Relaxed structures from a DFT study of B on Si's site next to interstitial H in SiO2 (P3221)

They can include metastable forms, forms that only their symmetry keeps from distorting, and reference structures, such as a clean host or a free molecule. Many lattices were held, and may come from another functional. Learned potentials proposed many of the starting structures, and made any amorphous part.

A supercell with the defect (1 B, 1 H, 48 O and 23 Si atoms), relaxed in r2SCAN:
73
Lattice="0 -8.5203 -5.416 0 8.5203 -5.416 9.8384 0 -5.416" pbc="T T T"
O 8.151 0.616 -13.781
O 6.208 -1.101 -13.362
O 8.766 3.119 -13.274
Si 7.166 -0.01 -12.656
Si 9.664 -4.28 -12.616
Si 9.699 4.253 -12.609
O 8.665 -3.182 -11.986
O 6.255 1.149 -12.001
O 8.677 5.334 -11.955
H 6.745 4.198 -11.766
O 8.055 -0.689 -11.485
O 3.174 -0.614 -11.481
O 5.983 3.738 -11.388
Si 8.588 -2.061 -10.824
Si 3.728 -1.979 -10.839
Si 6.315 2.253 -10.82
Si 8.655 6.48 -10.8
O 7.725 -6.013 -10.199
O 5.184 -1.68 -10.211
O 7.808 2.311 -10.214
O 2.762 2.487 -10.209
O 2.756 -2.503 -9.654
O 5.246 1.854 -9.681
O 7.587 -2.557 -9.649
O 0.323 1.734 -9.632
O 7.667 5.987 -9.626
Si 6.177 6.239 -9.053
Si 8.694 -6.533 -9.014
Si 1.293 -2.259 -9.017
Si 6.131 -2.234 -9.023
Si 8.784 1.909 -8.999
Si 3.776 2.023 -9.043
O 5.485 -3.581 -8.407
O 3.287 0.619 -8.412
O 5.681 4.875 -8.363
O 0.776 -3.62 -8.33
O 8.249 0.548 -8.321
O 3.838 -5.201 -7.897
O 1.352 -1.09 -7.905
O 6.268 -1.119 -7.861
O 3.807 3.12 -7.854
O 8.783 3.076 -7.881
B 4.409 -3.985 -7.643
Si 2.338 0.01 -7.252
Si 7.234 -0.013 -7.195
Si 4.748 4.258 -7.204
O 3.797 -3.156 -6.744
O 1.313 -7.377 -6.585
O 1.434 1.165 -6.58
O 6.317 1.156 -6.568
O 3.81 5.404 -6.567
O 3.259 -0.664 -6.112
O 0.744 -4.88 -6.013
O 8.123 -0.662 -6.013
O 0.772 3.632 -6.012
O 5.703 3.651 -6.05
Si 3.753 -2.093 -5.539
Si 1.291 -6.27 -5.405
Si 1.367 2.261 -5.396
Si 6.252 2.281 -5.404
O 5.2 -1.876 -4.856
O 0.215 -1.817 -4.781
O 2.832 2.551 -4.792
O 0.296 6.704 -4.795
O 2.71 -2.584 -4.394
O 0.425 1.709 -4.198
O 5.275 1.816 -4.206
Si 1.303 -2.262 -3.671
Si 3.822 2.132 -3.577
O 0.8 -3.591 -2.898
O 3.303 0.779 -2.876
O 1.447 -1.067 -2.596
Si 2.309 0.06 -1.835

A supercell with the defect (1 B, 1 H, 48 O and 23 Si atoms), relaxed in HSE06:
73
Lattice="0 -8.5203 -5.416 0 8.5203 -5.416 9.8384 0 -5.416" pbc="T T T"
O 8.157 0.627 -13.77
O 6.217 -1.09 -13.374
O 8.78 3.127 -13.286
Si 7.174 -0.011 -12.658
Si 9.672 -4.28 -12.615
Si 9.707 4.254 -12.608
O 8.673 -3.195 -11.973
O 6.264 1.136 -11.991
O 8.682 5.32 -11.945
H 6.758 4.179 -11.766
O 8.059 -0.704 -11.499
O 3.183 -0.628 -11.499
O 5.99 3.722 -11.405
Si 8.583 -2.068 -10.824
Si 3.724 -1.984 -10.838
Si 6.31 2.245 -10.819
Si 8.649 6.471 -10.801
O 7.713 -6.015 -10.188
O 5.169 -1.678 -10.2
O 7.793 2.311 -10.2
O 2.749 2.49 -10.197
O 7.571 -2.557 -9.661
O 2.74 -2.495 -9.663
O 5.232 1.856 -9.694
O 0.311 1.731 -9.646
O 7.65 5.986 -9.638
Si 6.17 6.245 -9.053
Si 8.694 -6.529 -9.015
Si 1.287 -2.249 -9.015
Si 6.126 -2.228 -9.023
Si 8.781 1.915 -8.998
Si 3.772 2.029 -9.043
O 5.485 -3.566 -8.396
O 3.291 0.631 -8.404
O 5.68 4.89 -8.352
O 0.779 -3.604 -8.317
O 8.256 0.561 -8.309
O 3.851 -5.195 -7.902
O 1.356 -1.077 -7.914
O 6.279 -1.109 -7.873
O 3.815 3.128 -7.862
O 8.794 3.086 -7.892
B 4.419 -3.984 -7.634
Si 2.344 0.011 -7.253
Si 7.242 -0.014 -7.196
Si 4.754 4.257 -7.202
O 3.805 -3.172 -6.729
O 1.329 -7.386 -6.577
O 6.327 1.146 -6.558
O 1.447 1.158 -6.569
O 3.817 5.39 -6.55
O 3.264 -0.677 -6.126
O 5.711 3.638 -6.063
O 0.75 -4.892 -6.024
O 8.127 -0.676 -6.025
O 0.776 3.621 -6.022
Si 3.746 -2.099 -5.538
Si 1.291 -6.276 -5.407
Si 1.365 2.257 -5.395
Si 6.251 2.274 -5.404
O 5.182 -1.875 -4.844
O 0.199 -1.818 -4.767
O 2.819 2.556 -4.778
O 0.279 6.702 -4.783
O 2.693 -2.581 -4.405
O 0.412 1.709 -4.21
O 5.261 1.818 -4.219
Si 1.297 -2.254 -3.671
Si 3.82 2.14 -3.577
O 0.805 -3.574 -2.883
O 3.309 0.79 -2.871
O 1.456 -1.054 -2.61
Si 2.319 0.06 -1.839

A supercell with the defect (1 B, 1 H, 48 O and 23 Si atoms), relaxed in PBEsol:
73
Lattice="0 -8.5203 -5.416 0 8.5203 -5.416 9.8384 0 -5.416" pbc="T T T"
O 8.142 0.584 -13.806
O 6.181 -1.116 -13.328
O 8.75 3.088 -13.25
Si 7.155 -0.008 -12.653
Si 9.652 -4.278 -12.615
Si 9.682 4.244 -12.602
O 8.641 -3.167 -12.006
O 6.241 1.171 -12.021
O 8.63 5.317 -11.954
H 6.791 4.244 -11.741
O 8.053 -0.662 -11.465
O 3.167 -0.591 -11.459
O 5.995 3.774 -11.411
Si 8.589 -2.052 -10.825
Si 3.73 -1.972 -10.838
Si 6.321 2.28 -10.834
Si 8.65 6.48 -10.799
O 7.742 -6.003 -10.214
O 5.202 -1.674 -10.229
O 7.827 2.337 -10.236
O 2.772 2.505 -10.221
O 5.261 1.87 -9.68
O 7.605 -2.566 -9.632
O 2.773 -2.511 -9.636
O 0.338 1.717 -9.62
O 7.681 5.991 -9.598
Si 8.695 -6.549 -9.016
Si 1.293 -2.264 -9.021
Si 6.132 -2.245 -9.023
Si 8.786 1.906 -9.006
Si 3.779 2.021 -9.046
Si 6.174 6.237 -9.043
O 5.486 -3.606 -8.423
O 8.243 0.527 -8.351
O 3.295 0.597 -8.434
O 5.672 4.851 -8.382
O 0.772 -3.637 -8.342
O 3.854 -5.234 -7.858
O 1.326 -1.089 -7.903
O 8.766 3.062 -7.865
O 6.247 -1.132 -7.847
O 3.788 3.103 -7.832
B 4.434 -4.011 -7.618
Si 2.334 0.009 -7.26
Si 7.227 -0.014 -7.205
Si 4.736 4.257 -7.202
O 3.805 -3.169 -6.735
O 1.299 -7.356 -6.607
O 1.435 1.184 -6.597
O 6.309 1.174 -6.594
O 3.788 5.418 -6.586
O 3.252 -0.661 -6.106
O 0.733 -4.855 -5.991
O 8.124 -0.648 -6.009
O 0.772 3.655 -5.993
O 5.699 3.674 -6.032
Si 3.757 -2.095 -5.533
Si 1.291 -6.26 -5.406
Si 1.377 2.271 -5.393
Si 6.256 2.286 -5.408
O 5.215 -1.854 -4.862
O 0.233 -1.807 -4.803
O 2.849 2.574 -4.791
O 0.312 6.698 -4.826
O 2.726 -2.596 -4.371
O 0.441 1.698 -4.189
O 5.292 1.792 -4.202
Si 1.3 -2.27 -3.67
Si 3.833 2.12 -3.571
O 0.777 -3.608 -2.91
O 3.303 0.746 -2.901
O 1.422 -1.082 -2.572
Si 2.299 0.059 -1.835

A supercell with the defect (1 B, 1 H, 48 O and 23 Si atoms), relaxed in RPBE:
73
Lattice="0 -8.5203 -5.416 0 8.5203 -5.416 9.8384 0 -5.416" pbc="T T T"
O 8.157 0.577 -13.807
O 6.182 -1.123 -13.327
O 8.726 3.1 -13.244
Si 7.159 -0.008 -12.653
Si 9.646 -4.278 -12.624
Si 9.682 4.255 -12.611
O 8.639 -3.156 -12.015
O 6.226 1.173 -12.033
O 8.654 5.37 -11.988
H 6.729 4.218 -11.745
O 3.186 -0.568 -11.448
O 8.057 -0.647 -11.448
O 5.959 3.767 -11.36
Si 3.738 -1.966 -10.842
Si 8.6 -2.046 -10.82
Si 6.317 2.261 -10.819
Si 8.665 6.507 -10.803
O 7.753 -6 -10.228
O 5.221 -1.679 -10.235
O 7.838 2.332 -10.248
O 2.801 2.514 -10.242
O 7.626 -2.579 -9.617
O 2.782 -2.514 -9.635
O 0.358 1.734 -9.606
O 5.278 1.822 -9.649
O 7.707 5.979 -9.598
Si 6.19 6.23 -9.051
Si 8.701 -6.543 -9.015
Si 1.295 -2.266 -9.022
Si 6.141 -2.258 -9.018
Si 8.784 1.9 -9.001
Si 3.78 2.008 -9.043
O 0.759 -3.659 -8.38
O 5.488 -3.627 -8.422
O 8.239 0.509 -8.358
O 3.27 0.582 -8.441
O 5.681 4.837 -8.396
O 3.814 -5.232 -7.861
O 1.316 -1.12 -7.866
O 8.74 3.055 -7.851
O 6.236 -1.145 -7.83
O 3.78 3.096 -7.827
B 4.403 -4.005 -7.634
Si 2.317 0.007 -7.247
Si 7.214 -0.01 -7.2
Si 4.734 4.26 -7.207
O 3.779 -3.144 -6.757
O 1.289 -7.355 -6.608
O 1.395 1.182 -6.602
O 6.281 1.186 -6.609
O 3.777 5.432 -6.607
O 3.257 -0.628 -6.08
O 0.749 -4.837 -5.999
O 8.114 -0.61 -5.982
O 0.764 3.67 -5.985
O 5.697 3.695 -6.019
Si 3.767 -2.079 -5.535
Si 1.303 -6.248 -5.409
Si 1.369 2.276 -5.394
Si 6.255 2.295 -5.408
O 5.242 -1.848 -4.882
O 0.255 -1.794 -4.809
O 2.859 2.571 -4.818
O 0.331 6.742 -4.829
O 2.754 -2.595 -4.355
O 0.452 1.698 -4.169
O 5.302 1.792 -4.187
Si 1.313 -2.278 -3.666
Si 3.826 2.114 -3.579
O 0.797 -3.643 -2.938
O 3.294 0.728 -2.92
O 1.41 -1.105 -2.541
Si 2.296 0.055 -1.83
